Relaxed structures from a DFT study of these cases:
- bis(ethylcyclopentadienyl)ruthenium adsorbed on a full inhibitor layer of bis(dimethylamino)dimethylsilane (bound by SiMe2(NMe2)2 + H* → SiC4H12N* + C2H7N; 2.0 per nm²) on amorphous TiO2 with 4.1 OH per nm²
- the reaction O-[C4H12NSi]* + Ru(EtCp)2 → O-Ru(EtCp)* + [C4H12NSi]EtCp* (Ru(EtCp)2 = bis(ethylcyclopentadienyl)ruthenium) at a full inhibitor layer of bis(dimethylamino)dimethylsilane (bound by SiMe2(NMe2)2 + H* → SiC4H12N* + C2H7N; 2.0 per nm²) on amorphous TiO2 with 4.1 OH per nm²
- the reaction O-H* + Ru(EtCp)2 → O-Ru(EtCp)* + EtCpH (Ru(EtCp)2 = bis(ethylcyclopentadienyl)ruthenium) at a full inhibitor layer of bis(dimethylamino)dimethylsilane (bound by SiMe2(NMe2)2 + H* → SiC4H12N* + C2H7N; 2.0 per nm²) on amorphous TiO2 with 4.1 OH per nm²
- bis(ethylcyclopentadienyl)ruthenium adsorbed on a full inhibitor layer of bis(dimethylamino)dimethylsilane (bound by SiMe2(NMe2)2 + H* → SiC4H12N* + C2H7N; 2.0 per nm²), less one molecule per cell, on amorphous TiO2 with 4.1 OH per nm²
- the reaction O-H* + Ru(EtCp)2 → O-Ru(EtCp)* + EtCpH (Ru(EtCp)2 = bis(ethylcyclopentadienyl)ruthenium) at a full inhibitor layer of bis(dimethylamino)dimethylsilane (bound by SiMe2(NMe2)2 + H* → SiC4H12N* + C2H7N; 2.0 per nm²), less one molecule per cell, on amorphous TiO2 with 4.1 OH per nm²
- the reaction O-[C4H12NSi]* + Ru(EtCp)2 → O-Ru(EtCp)* + [C4H12NSi]EtCp* (Ru(EtCp)2 = bis(ethylcyclopentadienyl)ruthenium) at a full inhibitor layer of bis(dimethylamino)dimethylsilane (bound by SiMe2(NMe2)2 + H* → SiC4H12N* + C2H7N; 2.0 per nm²), less one molecule per cell, on amorphous TiO2 with 4.1 OH per nm²

They can include metastable forms and reference structures, such as a clean host or a free molecule. Learned potentials proposed many of the starting structures, and made any amorphous part.

A slab (C22H46N2O75RuSi2Ti36), relaxed in r2SCAN+rVV10 with the first 47 atoms held:
184
Lattice="13 0 0 -6.5 11.2583 0 0 0 30" pbc="T T F"
O 7.145 3.862 6
O -3.152 5.491 6.403
O 4.19 3.112 6.476
O 3.922 0.177 6.751
Ti 8.773 4.061 6.781
O -2.293 8.465 6.923
O 9.6 2.466 7.042
Ti 5.65 3.967 7.07
Ti -2.344 6.75 7.475
Ti 3.905 1.723 7.724
O 5.365 5.664 7.66
Ti -2.189 10.043 7.885
O -0.652 6.258 7.987
Ti 9.406 1.253 8.396
O 8.118 4.448 8.43
O 4.618 8.38 8.356
O 4.009 11.092 8.418
O 5.609 2.754 8.466
O 7.615 0.843 8.588
O 2.293 1.978 8.579
O -0.467 9.516 8.633
O -3.709 9.711 8.83
Ti 5.281 6.845 9.042
O 4.681 0.531 9.054
O -3.212 6.684 9.059
O 7.301 7.459 9.077
O 1.489 4.777 9.332
O 6.505 10.214 9.357
Ti 4.756 9.804 9.48
Ti 6.247 1.338 9.596
Ti 8.244 5.801 9.605
Ti 0.101 5.889 9.558
Ti -5.105 9.102 9.731
O 9.809 2.031 9.945
O 3.756 6.204 9.909
Ti 1.299 1.832 10.098
Ti 0.307 9.35 10.187
O 2.165 9.78 10.227
O -0.526 1.768 10.281
O 6.402 5.481 10.282
O 0.693 7.411 10.531
Ti 2.87 4.807 10.566
O -1.097 5.112 10.661
O 4.293 3.589 10.766
O 5.373 8.192 10.752
O -0.17 11.157 10.923
O 1.778 0.325 10.963
O 6.779 2.574 11.052
Ti 10.989 1.417 11.193
O 8.898 5.031 11.152
O 1.8 3.09 11.332
O -1.366 8.98 11.309
O 4.389 10.721 11.265
Ti 5.807 4.265 11.447
O -4.416 8.731 11.422
Ti -2.457 4.944 11.828
Ti 2.674 10.126 11.952
O 10.698 3.051 12.142
O 1.95 5.51 12.107
O 8.767 0.698 12.161
Ti 1.501 7.302 12.315
Ti -2.863 8.567 12.297
O 4.689 5.588 12.398
Ti 5.084 7.511 12.368
O 3.125 8.115 12.386
O 0.946 9.336 12.428
O -2.45 6.761 12.504
Ti 2.173 0.117 12.728
Ti 7.431 1.826 12.655
Ti -0.74 10.386 12.669
O -2.7 10.568 12.765
O 6.811 6.992 12.961
O 11.926 1.194 13.088
Ti 1.854 3.445 13.2
O 6.382 3.876 13.28
O 6.238 0.752 13.463
O 5.462 8.983 13.482
O 2.155 1.688 13.564
O -5.584 10.367 13.559
O -2.237 4.748 13.788
Ti -1.468 3.003 13.873
H 0.198 5.946 13.945
O 0.478 6.874 13.878
O 0.244 3.695 13.969
O -3.771 8.203 14.009
Ti 7.323 8.394 13.951
Ti 5.472 10.844 13.975
O 8.389 2.548 14.109
O -1.042 9.226 14.091
O 3.554 10.534 14.07
Ti 4.775 4.937 14.227
O 3.199 4.064 14.254
Ti -2.992 6.439 14.39
O 4.461 6.613 14.81
H 7.09 0.274 15.04
Ti 7.489 4.095 15.019
O 8.482 5.595 15.035
O 10.782 2.423 15.384
Ti -0.304 8.22 15.41
O 1.496 8.797 15.351
O -1.77 6.946 15.512
O 12.474 0.008 15.647
O 7.869 0.268 15.621
H 3.859 1.045 15.556
O 5.861 4.443 15.661
O 6.857 8.149 15.66
Ti 2.77 9.993 15.655
Ti 9.064 1.81 15.758
H -3.006 9.908 15.878
Ti 5.19 7.573 16.246
H 2.746 2.207 16.268
H 1.9 5.685 16.342
C 3.201 1.229 16.414
H 0.549 2.872 16.4
N 2.203 0.18 16.535
O 8.185 3.127 16.524
O 4.028 8.991 16.503
H -0.419 4.951 16.691
H -4.44 9.358 16.744
C -3.68 10.135 16.708
O 9.847 0.339 16.851
H 10.814 0.316 16.885
Si 0.55 0.431 16.868
O -0.674 9.149 16.961
H 2.445 7.208 17.051
C 0.303 2.231 17.249
C 1.782 6.359 17.198
H 8.057 7.384 17.236
H 3.836 1.268 17.313
N 0.39 6.798 17.303
H -0.736 2.434 17.514
C -0.461 5.628 17.548
H 9.156 4.994 17.587
H -3.08 10.093 17.629
H 5.888 3.149 17.747
H -1.498 5.921 17.689
O 5.48 6.662 17.671
H 3.992 5.006 17.858
H 6.501 9.575 18.048
H 0.941 2.525 18.088
H 2.08 5.817 18.1
C 8.252 6.933 18.198
Si -0.035 8.281 18.194
H 2.348 9.091 18.33
C 6.495 10.636 18.306
H -0.115 5.078 18.434
C 8.813 5.647 18.373
C 5.607 3.767 18.586
H 5.477 10.879 18.625
C 4.271 4.439 18.742
H 10.497 3.362 18.751
C 1.445 9.119 18.944
H 8.907 2.655 18.98
H 3.454 3.732 18.973
Ru 6.701 5.653 19.084
H -2.264 7.639 19.074
H 1.198 10.169 19.123
H -5.837 10.789 19.159
C 9.784 3.03 19.509
H 3.659 7.131 19.456
C 7.886 7.475 19.477
C -1.314 7.959 19.503
H 7.464 8.447 19.668
C 8.787 5.349 19.775
C 6.232 3.708 19.85
C 4.604 5.326 19.929
H 1.695 8.667 19.908
H 10.24 2.205 20.056
H 7.041 3.056 20.141
H -1.498 8.88 20.063
H -0.983 7.198 20.215
C 3.761 6.485 20.334
C 9.427 4.175 20.449
C 8.204 6.481 20.44
H 2.746 6.123 20.558
C 5.608 4.695 20.691
H 10.341 4.543 20.933
H 8.789 3.824 21.267
H 5.311 7.642 21.286
H 8.056 6.565 21.508
C 4.301 7.288 21.508
H 5.894 4.93 21.706
H 3.674 8.159 21.703
H 4.34 6.695 22.424

A slab (C15H36N2O75RuSi2Ti36), relaxed in r2SCAN+rVV10 with the first 47 atoms held:
167
Lattice="13 0 0 -6.5 11.2583 0 0 0 30" pbc="T T F"
O 7.145 3.862 6
O -3.152 5.491 6.403
O 4.19 3.112 6.476
O 3.922 0.177 6.751
Ti 8.773 4.061 6.781
O -2.293 8.465 6.923
O 9.6 2.466 7.042
Ti 5.65 3.967 7.07
Ti -2.344 6.75 7.475
Ti 3.905 1.723 7.724
O 5.365 5.664 7.66
Ti -2.189 10.043 7.885
O -0.652 6.258 7.987
Ti 9.406 1.253 8.396
O 8.118 4.448 8.43
O 4.618 8.38 8.356
O 4.009 11.092 8.418
O 5.609 2.754 8.466
O 7.615 0.843 8.588
O 2.293 1.978 8.579
O -0.467 9.516 8.633
O -3.709 9.711 8.83
Ti 5.281 6.845 9.042
O 4.681 0.531 9.054
O -3.212 6.684 9.059
O 7.301 7.459 9.077
O 1.489 4.777 9.332
O 6.505 10.214 9.357
Ti 4.756 9.804 9.48
Ti 6.247 1.338 9.596
Ti 8.244 5.801 9.605
Ti 0.101 5.889 9.558
Ti -5.105 9.102 9.731
O 9.809 2.031 9.945
O 3.756 6.204 9.909
Ti 1.299 1.832 10.098
Ti 0.307 9.35 10.187
O 2.165 9.78 10.227
O -0.526 1.768 10.281
O 6.402 5.481 10.282
O 0.693 7.411 10.531
Ti 2.87 4.807 10.566
O -1.097 5.112 10.661
O 4.293 3.589 10.766
O 5.373 8.192 10.752
O -0.17 11.157 10.923
O 1.778 0.325 10.963
O 6.78 2.593 11.059
O 8.905 5.035 11.15
Ti 10.988 1.41 11.196
O 1.808 3.079 11.347
O -1.36 8.982 11.32
O 4.405 10.715 11.267
O -4.441 8.731 11.418
Ti 5.798 4.27 11.451
Ti -2.44 4.925 11.821
Ti 2.677 10.119 11.949
O 8.781 0.702 12.122
O 1.955 5.521 12.104
O 10.69 3.037 12.166
O 4.663 5.603 12.345
Ti 1.496 7.296 12.316
O 3.121 8.133 12.345
Ti -2.885 8.565 12.269
Ti 5.045 7.517 12.375
O 0.947 9.342 12.433
O -2.429 6.771 12.45
Ti 7.437 1.792 12.619
Ti 2.151 0.052 12.726
Ti -0.741 10.358 12.693
O -2.717 10.523 12.775
O 6.8 6.966 12.928
O 11.963 1.18 13.078
Ti 1.911 3.366 13.222
O 6.21 0.755 13.439
O 6.268 3.915 13.352
O 2.195 1.612 13.579
O 5.455 8.913 13.612
O -5.599 10.287 13.564
O -2 4.805 13.738
Ti -1.413 2.991 13.868
H 0.171 5.963 13.937
O 0.459 6.889 13.871
O 8.364 2.612 14.018
O 0.33 3.6 14.019
O -3.761 8.175 13.995
Ti 7.32 8.28 13.999
O 3.541 10.548 13.978
Ti 5.486 10.821 13.963
Ti 4.752 5.015 14.188
O -1.005 9.275 14.162
O 3.267 4.008 14.258
Ti -2.863 6.45 14.334
O 4.236 6.716 14.559
O 8.628 5.516 14.764
H 7.035 0.333 14.917
Ti 7.478 4.18 14.985
O 10.739 2.487 15.348
O 1.517 8.796 15.329
O 7.825 0.311 15.491
Ti -0.275 8.225 15.471
H 3.877 0.537 15.556
O -1.737 6.966 15.56
Ti 2.713 10.078 15.564
O 5.964 11.256 15.627
Ti 9.005 1.852 15.669
O 5.958 4.932 15.677
O 6.83 7.763 15.68
Ti 4.951 7.654 16.017
H 2.873 1.859 16.15
H -3.213 9.486 16.089
H 2.031 5.726 16.24
C 3.24 0.863 16.387
H 0.738 2.766 16.351
O 8.042 3.092 16.441
O 4.047 9.193 16.396
H -0.282 4.913 16.618
N -4.352 11.184 16.596
O 9.761 0.406 16.785
Si 0.523 0.352 16.891
H 10.722 0.366 16.885
C -3.867 9.848 16.888
H 2.529 7.236 17.013
H -4.699 9.151 16.982
C 1.907 6.356 17.126
O -0.6 9.095 17.062
C 0.414 2.174 17.209
H 3.875 0.925 17.282
Ru 6.908 6.175 17.29
N 0.505 6.755 17.271
H -0.613 2.468 17.436
H 9.434 4.682 17.4
O 4.893 6.707 17.442
C -0.32 5.563 17.496
H -3.494 7.342 17.579
H -1.359 5.833 17.666
H -3.281 9.829 17.82
C 8.762 5.289 17.983
H 2.266 5.799 18
H 1.047 2.442 18.06
C 8.81 6.7 18.1
H 6.226 9.571 18.086
Si 0.114 8.197 18.241
H 2.446 9.153 18.219
C 6.345 10.629 18.326
H 0.05 4.994 18.357
H 5.362 10.99 18.64
H 7.318 3.791 18.822
C 7.638 4.817 18.751
C 1.638 8.997 18.935
H 4.588 4.68 19.021
C 7.745 7.122 18.968
H -5.983 10.716 19.185
H -2.002 7.391 19.31
H 7.527 8.136 19.269
C 7.021 5.945 19.384
H 1.375 9.968 19.361
C -1.06 7.833 19.632
H 2.048 8.381 19.741
C 4.909 4.732 20.063
H 5.256 6.858 20.083
H -1.292 8.765 20.154
H 5.415 3.799 20.318
C 5.817 5.938 20.268
H -0.601 7.157 20.358
H 4.023 4.809 20.694
H 6.159 5.98 21.31

A slab (C8H28N2O75Si2Ti36), relaxed in r2SCAN+rVV10 with the first 47 atoms held:
151
Lattice="13 0 0 -6.5 11.2583 0 0 0 27.5" pbc="T T F"
O 7.145 3.862 6
O -3.152 5.491 6.403
O 4.19 3.112 6.476
O 3.922 0.177 6.751
Ti 8.773 4.061 6.781
O -2.293 8.465 6.923
O 9.6 2.466 7.042
Ti 5.65 3.967 7.069
Ti -2.344 6.75 7.476
Ti 3.905 1.723 7.724
O 5.365 5.664 7.66
Ti -2.189 10.043 7.885
O -0.652 6.258 7.987
Ti 9.406 1.253 8.396
O 8.118 4.448 8.43
O 4.618 8.38 8.356
O 4.009 11.092 8.418
O 5.609 2.754 8.466
O 7.615 0.843 8.588
O 2.293 1.978 8.579
O -0.467 9.516 8.633
O -3.709 9.711 8.83
Ti 5.281 6.845 9.042
O 4.681 0.531 9.054
O -3.212 6.684 9.059
O 7.301 7.459 9.077
O 1.489 4.777 9.332
O 6.505 10.214 9.357
Ti 4.756 9.804 9.48
Ti 6.247 1.338 9.596
Ti 8.244 5.801 9.605
Ti 0.101 5.889 9.558
Ti -5.105 9.102 9.731
O 9.809 2.031 9.945
O 3.756 6.204 9.909
Ti 1.299 1.832 10.098
Ti 0.307 9.35 10.187
O 2.165 9.78 10.227
O -0.526 1.768 10.281
O 6.402 5.481 10.282
O 0.693 7.411 10.531
Ti 2.87 4.807 10.566
O -1.097 5.112 10.661
O 4.293 3.589 10.766
O 5.373 8.192 10.752
O -0.17 11.157 10.923
O 1.778 0.325 10.963
O 6.767 2.578 11.084
O 8.898 5.012 11.143
Ti 10.989 1.414 11.191
O 1.806 3.079 11.346
O -1.364 8.972 11.284
O 4.391 10.721 11.264
O -4.431 8.74 11.441
Ti 5.796 4.277 11.466
Ti -2.458 4.927 11.822
Ti 2.677 10.107 11.95
O 8.772 0.696 12.149
O 1.94 5.511 12.098
O 10.698 3.034 12.15
Ti 1.488 7.295 12.309
Ti 5.072 7.488 12.349
Ti -2.844 8.56 12.285
O 4.65 5.588 12.39
O 3.114 8.11 12.378
O 0.939 9.333 12.421
O -2.465 6.747 12.48
Ti 2.199 0.149 12.726
Ti 7.446 1.801 12.655
Ti -0.74 10.374 12.673
O -2.693 10.576 12.729
O 6.816 6.984 12.864
O 11.936 1.18 13.102
Ti 1.895 3.45 13.222
O 6.328 3.938 13.336
O 5.487 9.008 13.392
O 6.246 0.729 13.47
O 2.265 1.706 13.602
O -5.567 10.417 13.569
O -2.215 4.741 13.78
Ti 7.368 8.399 13.815
Ti -1.453 2.992 13.876
H 0.201 5.904 13.934
O 0.45 6.841 13.86
Ti 5.45 10.798 13.929
O 0.269 3.661 13.959
O -3.746 8.207 13.992
O -1.096 9.166 14.045
O 3.521 10.507 14.001
O 8.359 2.566 14.116
O 3.186 4.18 14.278
Ti 4.786 5.019 14.254
Ti -3.009 6.42 14.369
O 4.604 6.746 14.768
H 7.059 0.345 15.021
Ti 7.457 4.107 15.049
O 8.457 5.583 14.976
O 1.417 8.85 15.254
O 10.803 2.391 15.381
Ti -0.338 8.157 15.376
O -1.813 6.9 15.519
O 6.919 8.086 15.497
O 7.841 0.316 15.603
Ti 2.684 10.03 15.576
O 5.841 4.514 15.737
O 5.834 10.956 15.697
Ti 9.058 1.847 15.771
H 2.345 0.339 15.99
H -4.074 9.829 15.952
H 2.187 5.848 16.116
Ti 5.248 7.769 16.248
H 0.095 4.683 16.252
O 3.89 8.959 16.42
O 8.207 3.172 16.539
C -4.385 10.685 16.549
O 9.823 0.335 16.809
H 10.792 0.342 16.778
C 1.924 6.385 17.031
H 2.442 7.338 17.02
O -0.687 8.936 17.002
Si -6.179 10.72 17.009
C -0.177 5.259 17.141
N 0.468 6.58 17.086
H -1.258 5.346 17.173
H 5.485 5.629 17.199
O 5.222 6.509 17.537
H -3.768 10.697 17.452
H 0.367 1.829 17.6
H 8.15 8.199 17.604
H 2.28 5.799 17.887
N 6.309 9.215 17.851
H 0.167 4.699 18.02
C 0.018 0.93 18.117
Si -0.174 7.866 18.14
H 11.972 1.091 18.383
C 7.459 8.461 18.402
H -2.425 6.932 18.502
H 1.992 8.996 18.582
H 4.489 10.028 18.578
H 7.089 7.542 18.859
C 5.33 9.437 18.936
H 0.587 0.842 19.047
C -1.61 7.263 19.148
C 1.167 8.61 19.186
H -5.008 9.043 19.165
H 4.95 8.469 19.273
H -1.337 6.437 19.809
H -1.986 8.079 19.77
H 0.763 9.443 19.767
H 5.79 9.947 19.79
H 1.584 7.88 19.885

A slab (C22H46N2O75RuSi2Ti36), relaxed in r2SCAN+rVV10 with the first 47 atoms held:
184
Lattice="13 0 0 -6.5 11.2583 0 0 0 30" pbc="T T F"
O 7.145 3.862 6
O -3.152 5.491 6.403
O 4.19 3.112 6.476
O 3.922 0.177 6.751
Ti 8.773 4.061 6.781
O -2.293 8.465 6.923
O 9.6 2.466 7.042
Ti 5.65 3.967 7.07
Ti -2.344 6.75 7.475
Ti 3.905 1.723 7.724
O 5.365 5.664 7.66
Ti -2.189 10.043 7.885
O -0.652 6.258 7.987
Ti 9.406 1.253 8.396
O 8.118 4.448 8.43
O 4.618 8.38 8.356
O 4.009 11.092 8.418
O 5.609 2.754 8.466
O 7.615 0.843 8.588
O 2.293 1.978 8.579
O -0.467 9.516 8.633
O -3.709 9.711 8.83
Ti 5.281 6.845 9.042
O 4.681 0.531 9.054
O -3.212 6.684 9.059
O 7.301 7.459 9.077
O 1.489 4.777 9.332
O 6.505 10.214 9.357
Ti 4.756 9.804 9.48
Ti 6.247 1.338 9.596
Ti 8.244 5.801 9.605
Ti 0.101 5.889 9.558
Ti -5.105 9.102 9.731
O 9.809 2.031 9.945
O 3.756 6.204 9.909
Ti 1.299 1.832 10.098
Ti 0.307 9.35 10.187
O 2.165 9.78 10.227
O -0.526 1.768 10.281
O 6.402 5.481 10.282
O 0.693 7.411 10.531
Ti 2.87 4.807 10.566
O -1.097 5.112 10.661
O 4.293 3.589 10.766
O 5.373 8.192 10.752
O -0.17 11.157 10.923
O 1.778 0.325 10.963
O 6.778 2.593 11.073
O 8.902 5.025 11.148
Ti 10.985 1.397 11.183
O 4.391 10.719 11.235
O 1.809 3.092 11.315
O -1.346 8.952 11.361
Ti 5.793 4.28 11.454
O -4.481 8.767 11.456
Ti -2.45 4.939 11.824
Ti 2.697 10.095 11.944
O 10.689 3.033 12.147
O 1.967 5.498 12.109
O 8.811 0.681 12.163
Ti 1.511 7.306 12.312
Ti -2.896 8.557 12.267
O 4.678 5.634 12.368
Ti 5.095 7.554 12.386
O 3.149 8.133 12.385
O 0.977 9.315 12.43
O -2.473 6.755 12.484
Ti 7.443 1.759 12.612
Ti 2.208 0.099 12.732
Ti -0.717 10.288 12.774
O -2.703 10.492 12.799
O 6.824 7.018 12.955
O 11.945 1.152 13.108
Ti 1.929 3.434 13.173
O 6.276 3.953 13.341
O 6.24 0.733 13.458
O 2.379 1.694 13.492
O 5.542 9.065 13.464
O -5.515 10.447 13.743
Ti -1.453 2.991 13.834
O -2.104 4.777 13.77
H 0.114 6.013 13.845
O 0.487 6.909 13.84
O 0.302 3.558 13.895
Ti 7.362 8.412 13.942
O -3.729 8.216 14.016
O 8.315 2.594 14.062
O 3.591 10.536 14.064
Ti 5.503 10.886 14.102
Ti 4.767 5.015 14.2
O 3.211 4.139 14.282
O -0.896 9.327 14.26
Ti -2.934 6.45 14.389
O 4.428 6.777 14.662
H 7.145 0.311 14.808
Ti 7.447 4.154 15.005
O 8.542 5.556 14.956
O 10.722 2.426 15.314
O 1.578 8.79 15.432
O 7.867 0.288 15.471
O -1.753 6.937 15.547
H 0.934 5.028 15.63
O 6.859 8.039 15.619
Ti 2.766 10.045 15.638
H -1.296 11.167 15.601
Ti 9.007 1.849 15.709
O 5.866 4.706 15.703
Ti -0.234 8.178 15.678
O 12.356 0.102 15.828
H 2.144 1.222 15.897
H 1.046 2.582 15.883
Ti 5.134 7.645 16.116
H 2.519 6.51 16.219
H -0.724 5.056 16.259
C 4.821 0.27 16.541
C 1.461 1.796 16.517
O 8.107 3.147 16.493
C 0.325 5.161 16.522
O 4.159 9.105 16.457
H -3.51 10.259 16.758
O 9.683 0.374 16.877
H 10.619 0.341 17.101
N 0.605 6.501 17.08
O -0.656 8.994 17.116
H -5.445 9.45 17.096
Si 0.022 0.834 17.178
H 6.324 1.776 17.194
H 0.613 4.373 17.225
C 2.077 6.554 17.216
C -2.855 11.004 17.177
H 2.039 2.279 17.307
H -1.357 2.894 17.345
C 5.42 1.219 17.382
H 5.518 5.749 17.413
O 5.137 6.619 17.619
H 2.402 7.47 17.695
H 2.451 5.705 17.798
H -2.582 6.963 17.949
C -1.052 2.115 18.038
H -2.15 5.252 17.982
H 2.031 9.271 17.996
C 7.34 9.593 18.15
C 3.515 0.409 18.428
H 4.303 3.965 18.361
N -6.228 10.899 18.397
H 11.058 1.741 18.547
C -2.021 6.205 18.496
H 6.644 8.797 18.45
Ru -1.208 10.468 18.45
C 4.631 1.304 18.577
Si -0.227 6.672 18.682
H -4.731 9.438 18.72
H -0.422 2.582 18.801
C 2.032 9.636 19.027
H 2.35 10.679 18.98
H 2.71 0.275 19.136
H 2.971 3.386 19.361
C 4.045 3.585 19.351
H 0.644 4.404 19.372
H 4.004 8.808 19.356
H -2.459 6.095 19.493
C 0.642 9.56 19.539
C 4.835 2.309 19.661
H 5.9 2.546 19.735
C -0.145 8.265 19.744
C 0.587 5.401 19.81
C 3.028 8.812 19.844
C 6.474 11.066 19.804
H 2.709 7.772 19.94
C -1.51 8.91 19.945
H 12.541 0.78 20.021
H -2.431 8.353 20.043
H 4.253 4.37 20.08
H 1.599 5.691 20.104
H 5.772 10.295 20.149
C 0.019 10.588 20.267
H -5.616 10.958 20.416
H 6.965 0.284 20.509
C -1.326 10.188 20.545
H 4.524 1.905 20.629
H -0.004 5.318 20.727
H 0.196 7.836 20.709
H 3.137 9.223 20.851
H -2.058 10.757 21.102

A slab (C22H46N2O75RuSi2Ti36), relaxed in r2SCAN+rVV10 with the first 47 atoms held:
184
Lattice="13 0 0 -6.5 11.2583 0 0 0 30" pbc="T T F"
O 7.145 3.862 6
O -3.152 5.491 6.403
O 4.19 3.112 6.476
O 3.922 0.177 6.751
Ti 8.773 4.061 6.781
O -2.293 8.465 6.923
O 9.6 2.466 7.042
Ti 5.65 3.967 7.07
Ti -2.344 6.75 7.475
Ti 3.905 1.723 7.724
O 5.365 5.664 7.66
Ti -2.189 10.043 7.885
O -0.652 6.258 7.987
Ti 9.406 1.253 8.396
O 8.118 4.448 8.43
O 4.618 8.38 8.356
O 4.009 11.092 8.418
O 5.609 2.754 8.466
O 7.615 0.843 8.588
O 2.293 1.978 8.579
O -0.467 9.516 8.633
O -3.709 9.711 8.83
Ti 5.281 6.845 9.042
O 4.681 0.531 9.054
O -3.212 6.684 9.059
O 7.301 7.459 9.077
O 1.489 4.777 9.332
O 6.505 10.214 9.357
Ti 4.756 9.804 9.48
Ti 6.247 1.338 9.596
Ti 8.244 5.801 9.605
Ti 0.101 5.889 9.558
Ti -5.105 9.102 9.731
O 9.809 2.031 9.945
O 3.756 6.204 9.909
Ti 1.299 1.832 10.098
Ti 0.307 9.35 10.187
O 2.165 9.78 10.227
O -0.526 1.768 10.281
O 6.402 5.481 10.282
O 0.693 7.411 10.531
Ti 2.87 4.807 10.566
O -1.097 5.112 10.661
O 4.293 3.589 10.766
O 5.373 8.192 10.752
O -0.17 11.157 10.923
O 1.778 0.325 10.963
O 6.78 2.593 11.072
O 8.903 5.025 11.148
Ti 10.985 1.398 11.184
O 4.392 10.719 11.235
O 1.81 3.093 11.314
O -1.344 8.952 11.363
Ti 5.794 4.279 11.454
O -4.481 8.766 11.455
Ti -2.449 4.938 11.825
Ti 2.698 10.095 11.944
O 10.689 3.034 12.149
O 1.966 5.496 12.11
O 8.814 0.682 12.163
Ti 1.51 7.307 12.313
Ti -2.896 8.557 12.265
O 4.679 5.631 12.369
Ti 5.095 7.552 12.385
O 3.149 8.132 12.386
O 0.978 9.316 12.431
O -2.473 6.755 12.484
Ti 7.448 1.764 12.612
Ti 2.209 0.1 12.731
Ti -0.716 10.291 12.778
O -2.701 10.492 12.798
O 6.824 7.016 12.953
O 11.944 1.152 13.11
Ti 1.931 3.437 13.172
O 6.279 3.951 13.341
O 6.245 0.736 13.457
O 2.382 1.695 13.49
O 5.543 9.064 13.459
O -5.514 10.447 13.742
Ti -1.45 2.991 13.837
O -2.099 4.779 13.772
H 0.106 6.019 13.844
O 0.485 6.912 13.839
O 0.304 3.555 13.894
Ti 7.363 8.411 13.939
O -3.728 8.218 14.014
O 8.325 2.597 14.061
O 3.593 10.532 14.065
Ti 5.505 10.883 14.1
Ti 4.769 5.014 14.201
O 3.213 4.139 14.283
O -0.893 9.337 14.267
Ti -2.932 6.452 14.39
O 4.43 6.777 14.661
H 7.158 0.315 14.798
Ti 7.451 4.155 15.004
O 8.543 5.56 14.955
O 10.731 2.428 15.323
O 1.579 8.792 15.434
O 7.875 0.292 15.467
O -1.754 6.945 15.549
H 0.929 5.025 15.62
O 6.856 8.04 15.615
Ti 2.768 10.045 15.641
H -1.222 11.243 15.628
Ti 9.014 1.852 15.709
O 5.87 4.706 15.703
Ti -0.234 8.184 15.683
O 12.358 0.085 15.829
H 2.146 1.22 15.886
H 1.032 2.566 15.891
Ti 5.133 7.644 16.118
H -0.73 5.059 16.246
H 2.515 6.51 16.206
C 1.461 1.781 16.515
O 8.114 3.152 16.491
C 0.319 5.157 16.512
O 4.157 9.101 16.461
C 4.883 0.321 16.572
H -3.455 10.313 16.726
O 9.685 0.376 16.878
H 10.623 0.35 17.098
N 0.605 6.494 17.076
O -0.65 9 17.122
H -5.346 9.447 17.067
Si 0.039 0.798 17.182
H 0.601 4.364 17.211
C 2.078 6.543 17.205
C -2.805 11.045 17.175
H 6.378 1.808 17.287
H 2.04 2.264 17.305
C 5.47 1.247 17.448
H -1.352 2.845 17.378
H 5.525 5.745 17.402
O 5.142 6.613 17.617
H 2.408 7.452 17.694
H 2.454 5.685 17.774
H -2.141 5.232 17.982
H -2.577 6.942 17.956
H 2.038 9.261 18.006
C -1.037 2.062 18.064
C 7.431 9.569 18.122
C 3.543 0.421 18.439
H 6.759 8.748 18.408
N -6.179 10.854 18.385
H 4.362 3.997 18.504
C -2.013 6.184 18.5
Ru -1.185 10.47 18.467
C 4.658 1.307 18.63
H 11.079 1.684 18.581
Si -0.219 6.655 18.68
H -4.638 9.437 18.695
H -0.401 2.527 18.823
C 2.041 9.62 19.039
H 2.356 10.664 18.997
H 2.723 0.274 19.127
H 2.989 3.365 19.413
H 0.64 4.382 19.36
H 4.013 8.788 19.352
C 4.061 3.567 19.461
H -2.449 6.068 19.496
C 0.651 9.539 19.554
C 4.842 2.28 19.746
C -0.14 8.245 19.745
C 0.602 5.38 19.8
C 3.041 8.794 19.848
C 6.505 10.987 19.792
H 5.905 2.512 19.853
H 2.72 7.755 19.946
C -1.505 8.894 19.943
H 12.528 0.678 20.018
H -2.429 8.339 20.027
H 1.621 5.659 20.074
H 5.834 10.182 20.118
H 4.232 4.314 20.238
C 0.03 10.561 20.292
H -5.586 10.91 20.411
H 6.979 0.253 20.546
C -1.319 10.164 20.557
H 4.507 1.846 20.693
H 0.025 5.303 20.726
H 0.192 7.811 20.71
H 3.159 9.203 20.854
H -2.053 10.729 21.115
